Relaxed structures: Fm-3m LiCl(100) on I-42d CaGeN2(001)

5 cells of LiCl(100) on 2 of CaGeN2(001), with [031] along [1-10]; the film is strained by −4.3% and −4.3% in the plane and +3.3% along its normal. The learned potential PET-MAD placed the film on the substrate, for up to three pairs of terminations. DFT then relaxed up to 6 Å on each side of the interface, with the rest of the substrate held and the rest of the film rigid, and the same atoms of each slab alone.

The interface (22 Ca, 40 Cl, 22 Ge, 40 Li and 44 N atoms), relaxed in r2SCAN+rVV10:
168
Lattice="5.4352 5.4352 0 -5.4352 5.4352 0 0 0 53.76" pbc="T T F"
N 0.778 1.96 6.829
N 0.778 7.395 6.829
Ca -2.644 2.735 7.214
Ca -2.644 8.17 7.214
Ge 0.262 0.447 7.503
Ge 0.262 5.882 7.503
N -4.08 4.582 8.214
N 1.355 4.582 8.214
N -1.347 6.315 8.305
N 4.088 6.315 8.305
Ca 0.104 2.784 9.15
Ge -2.701 5.411 9.173
Ge 2.734 5.411 9.173
Ca 0.104 8.219 9.15
N -1.802 4.009 9.992
N 3.634 4.009 9.992
N -3.622 6.72 10.129
N 1.813 6.72 10.129
Ge -2.707 8.123 10.947
Ge 2.728 8.123 10.947
Ca -0.022 5.439 10.954
Ca 5.413 5.439 10.954
N 1.351 3.634 11.796
N 1.351 9.069 11.796
N -1.369 1.785 11.869
N -1.369 7.22 11.869
Ge 0 2.718 12.713
Ca -2.718 5.435 12.713
Ca 2.718 5.435 12.713
Ge 0 8.153 12.713
N 0.928 1.359 13.597
N -0.929 4.076 13.597
N 0.928 6.794 13.597
N -0.929 9.512 13.597
Ge 0 0 14.48
Ca -2.718 2.718 14.48
Ca 2.718 2.718 14.48
Ge 0 5.435 14.48
N -4.076 4.507 15.363
N 1.359 4.507 15.363
N -1.359 6.364 15.363
N 4.076 6.364 15.363
Ca 0 2.718 16.247
Ge -2.718 5.435 16.247
Ge 2.718 5.435 16.247
Ca 0 8.153 16.247
N -1.789 4.076 17.13
N 3.646 4.076 17.13
N -3.646 6.794 17.13
N 1.789 6.794 17.13
Ca 0 0 18.013
Ge -2.718 2.718 18.013
Ge 2.718 2.718 18.013
Ca 0 5.435 18.013
N -1.359 1.789 18.897
N 1.359 3.646 18.897
N -1.359 7.224 18.897
N 1.359 9.081 18.897
Ge 0 2.718 19.78
Ca -2.718 5.435 19.78
Ca 2.718 5.435 19.78
Ge 0 8.153 19.78
N -0.962 4.101 20.557
N -0.909 9.531 20.633
N 0.927 1.37 20.708
N 0.885 6.819 20.752
Ca 2.733 2.747 21.549
Ca -2.692 2.76 21.527
Ge -0.074 5.391 21.54
Ge 5.405 5.447 21.57
N 3.982 6.384 22.317
N 1.255 4.469 22.414
N -1.466 6.278 22.417
N -4.164 4.548 22.608
Ca 0.062 7.999 23.117
Ge 2.655 5.397 23.213
Ge -2.731 5.387 23.445
Ca 0.124 2.547 23.492
N 3.602 3.951 23.798
N 1.796 6.761 24.174
N -1.801 3.991 24.31
N -3.493 6.756 24.498
Ge -2.332 2.344 24.945
Ge -2.219 8.018 24.942
Ca -0.049 10.341 25.165
Ca -0.019 5.634 25.444
N -0.597 7.802 25.603
N -0.974 1.526 25.68
Cl 1.836 3.949 26.688
Li 0.576 1.956 26.81
Li 3.741 6.404 27.502
Li -0.516 7.969 27.541
Cl 0.245 10.271 27.951
Cl -1.764 5.936 28.127
Cl 1.556 6.961 28.294
Li -2.913 3.878 28.639
Cl -0.679 2.775 28.696
Li 0.255 4.945 28.809
Li -0.719 2.673 31.102
Cl -2.936 3.877 31.08
Li -1.844 6.086 31.112
Li 1.457 7.119 31.144
Cl -0.722 8.206 31.065
Cl 1.462 1.677 31.207
Cl 0.365 4.942 31.163
Cl 3.587 5.98 31.19
Li 0.313 10.408 31.227
Li 2.57 3.805 31.384
Li 1.437 1.672 33.794
Cl -0.737 2.759 33.794
Li -2.911 3.846 33.794
Cl 2.524 3.846 33.794
Li 0.35 4.933 33.794
Cl -1.824 6.02 33.794
Li 3.611 6.02 33.794
Cl 1.437 7.107 33.794
Li -0.737 8.194 33.794
Cl 0.35 10.368 33.794
Cl 1.437 1.672 36.42
Li -0.737 2.759 36.42
Cl -2.911 3.846 36.42
Li 2.524 3.846 36.42
Cl 0.35 4.933 36.42
Li -1.824 6.02 36.42
Cl 3.611 6.02 36.42
Li 1.437 7.107 36.42
Cl -0.737 8.194 36.42
Li 0.35 10.368 36.42
Li 1.437 1.672 39.046
Cl -0.737 2.759 39.046
Li -2.911 3.846 39.046
Cl 2.524 3.846 39.046
Li 0.35 4.933 39.046
Cl -1.824 6.02 39.046
Li 3.611 6.02 39.046
Cl 1.437 7.107 39.046
Li -0.737 8.194 39.046
Cl 0.35 10.368 39.046
Cl 1.437 1.672 41.672
Li -0.737 2.759 41.672
Cl -2.911 3.846 41.672
Li 2.524 3.846 41.672
Cl 0.35 4.933 41.672
Li -1.824 6.02 41.672
Cl 3.611 6.02 41.672
Li 1.437 7.107 41.672
Cl -0.737 8.194 41.672
Li 0.35 10.368 41.672
Li 1.439 1.672 44.347
Cl -0.737 2.758 44.262
Li -2.909 3.846 44.347
Cl 2.524 3.845 44.262
Li 0.352 4.933 44.347
Cl -1.824 6.02 44.262
Li 3.613 6.02 44.347
Cl 1.437 7.107 44.262
Li -0.735 8.194 44.347
Cl 0.35 10.368 44.262
Li -0.735 2.761 46.723
Li 2.526 3.848 46.723
Li -1.822 6.022 46.723
Li 1.439 7.109 46.723
Li 0.352 10.37 46.723
Cl 1.436 1.674 46.93
Cl -2.912 3.848 46.93
Cl 0.349 4.935 46.93
Cl 3.61 6.022 46.93
Cl -0.738 8.196 46.93

The strained slab of Fm-3m LiCl(100) alone (40 Cl and 40 Li atoms), relaxed in r2SCAN+rVV10:
80
Lattice="5.4352 5.4352 0 -5.4352 5.4352 0 0 0 32" pbc="T T F"
Cl -0.747 2.755 6.795
Cl 2.516 3.845 6.796
Cl -1.836 6.018 6.795
Cl 1.426 7.104 6.797
Cl 0.341 10.365 6.798
Li 1.427 1.67 7.005
Li -2.923 3.842 7.006
Li 0.339 4.933 7.011
Li 3.592 6.015 7.007
Li -0.749 8.193 7.01
Li -0.747 2.757 9.376
Li 2.513 3.846 9.377
Li -1.836 6.019 9.372
Li 1.424 7.106 9.397
Li 0.34 10.367 9.367
Cl 1.428 1.672 9.469
Cl -2.921 3.846 9.469
Cl 0.339 4.932 9.471
Cl 3.601 6.019 9.471
Cl -0.748 8.194 9.47
Li 1.426 1.673 12.069
Cl -0.748 2.76 12.069
Li -2.922 3.847 12.069
Cl 2.513 3.847 12.069
Li 0.339 4.934 12.069
Cl -1.835 6.021 12.069
Li 3.601 6.021 12.069
Cl 1.426 7.108 12.069
Li -0.748 8.195 12.069
Cl 0.339 10.369 12.069
Cl 1.426 1.673 14.695
Li -0.748 2.76 14.695
Cl -2.922 3.847 14.695
Li 2.513 3.847 14.695
Cl 0.339 4.934 14.695
Li -1.835 6.021 14.695
Cl 3.601 6.021 14.695
Li 1.426 7.108 14.695
Cl -0.748 8.195 14.695
Li 0.339 10.369 14.695
Li 1.426 1.673 17.321
Cl -0.748 2.76 17.321
Li -2.922 3.847 17.321
Cl 2.513 3.847 17.321
Li 0.339 4.934 17.321
Cl -1.835 6.021 17.321
Li 3.601 6.021 17.321
Cl 1.426 7.108 17.321
Li -0.748 8.195 17.321
Cl 0.339 10.369 17.321
Cl 1.426 1.673 19.947
Li -0.748 2.76 19.947
Cl -2.922 3.847 19.947
Li 2.513 3.847 19.947
Cl 0.339 4.934 19.947
Li -1.835 6.021 19.947
Cl 3.601 6.021 19.947
Li 1.426 7.108 19.947
Cl -0.748 8.195 19.947
Li 0.339 10.369 19.947
Cl -0.748 2.76 22.537
Cl 2.513 3.847 22.537
Cl -1.835 6.021 22.537
Cl 1.426 7.108 22.537
Cl 0.339 10.369 22.537
Li 1.429 1.673 22.622
Li -2.92 3.847 22.622
Li 0.342 4.934 22.622
Li 3.603 6.021 22.622
Li -0.746 8.195 22.622
Li -0.746 2.762 24.998
Li 2.515 3.849 24.998
Li -1.833 6.023 24.998
Li 1.428 7.11 24.998
Li 0.341 10.371 24.998
Cl 1.425 1.675 25.205
Cl -2.923 3.849 25.205
Cl 0.338 4.936 25.205
Cl 3.599 6.023 25.205
Cl -0.749 8.198 25.205
